Relaxed surfaces of ZrN2Zn (P3m1)

Miller indices refer to the conventional cell with roughly a = 3.3 Å, c = 5.3 Å. A slab's termination, or an adsorbate's site, needn't be the most stable one. Unless it was free, the lattice is the bulk crystal's, which may come from another functional.

A (11-20) slab (14 N, 7 Zn and 7 Zr atoms), relaxed in r2SCAN+rVV10:
28
Lattice="5.2585 0 0 0 5.6651 0 0 0 24.8122" pbc="T T F"
N 4.2 1.681 7.423
Zn 2.641 2.641 7.358
N 1.276 3.861 7.613
Zr 0.043 5.614 7.671
Zr 5.175 2.727 8.997
N 4.164 4.653 9.055
N 1.135 0.858 9.176
Zn 2.241 4.741 9.251
N 4.107 1.837 10.74
Zn 2.185 1.875 10.803
N 1.194 3.713 10.79
Zr 5.037 5.61 10.796
N 1.145 0.873 12.406
Zr 5.065 2.768 12.406
Zn 2.141 4.649 12.406
N 4.068 4.649 12.406
Zn 2.185 1.875 14.009
N 1.194 3.713 14.022
Zr 5.037 5.61 14.016
N 4.107 1.837 14.072
N 1.135 0.858 15.636
Zn 2.241 4.741 15.561
Zr 5.175 2.727 15.815
N 4.164 4.653 15.757
Zr 0.043 5.614 17.141
N 1.276 3.861 17.199
N 4.2 1.681 17.389
Zn 2.641 2.641 17.454

A (11-20) slab (22 N, 11 Zn and 11 Zr atoms), relaxed in r2SCAN+rVV10 with the first 12 atoms held:
44
Lattice="5.2585 0 0 0 5.6651 0 0 0 31.3537" pbc="T T F"
Zr 5.148 0 14.041
Zn 2.245 1.888 14.041
N 4.173 1.888 14.041
N 1.248 3.777 14.041
N 1.248 0.944 15.677
Zr 5.148 2.833 15.677
Zn 2.245 4.721 15.677
N 4.173 4.721 15.677
Zr 5.148 0 17.312
Zn 2.245 1.888 17.312
N 4.173 1.888 17.312
N 1.248 3.777 17.312
N 4.305 1.735 7.415
Zn 2.742 2.69 7.361
N 1.383 3.917 7.618
Zr 0.148 0.002 7.67
Zr 0.019 2.78 8.983
N 4.268 4.708 9.054
N 1.241 0.917 9.167
Zn 2.345 4.798 9.258
N 4.204 1.894 10.724
Zr 5.146 0.001 10.801
Zn 2.282 1.927 10.811
N 1.294 3.774 10.805
N 1.246 0.938 12.392
Zr 5.151 2.828 12.367
Zn 2.242 4.707 12.437
N 4.169 4.716 12.402
Zn 2.242 4.707 18.916
N 1.246 0.938 18.961
Zr 5.151 2.828 18.987
N 4.169 4.716 18.952
Zn 2.282 1.927 20.543
N 1.294 3.774 20.549
Zr 5.146 0.001 20.553
N 4.204 1.894 20.629
Zn 2.345 4.798 22.096
N 1.241 0.917 22.186
N 4.268 4.708 22.3
Zr 0.019 2.78 22.371
Zr 0.148 0.002 23.684
N 1.383 3.917 23.735
N 4.305 1.735 23.939
Zn 2.742 2.69 23.993
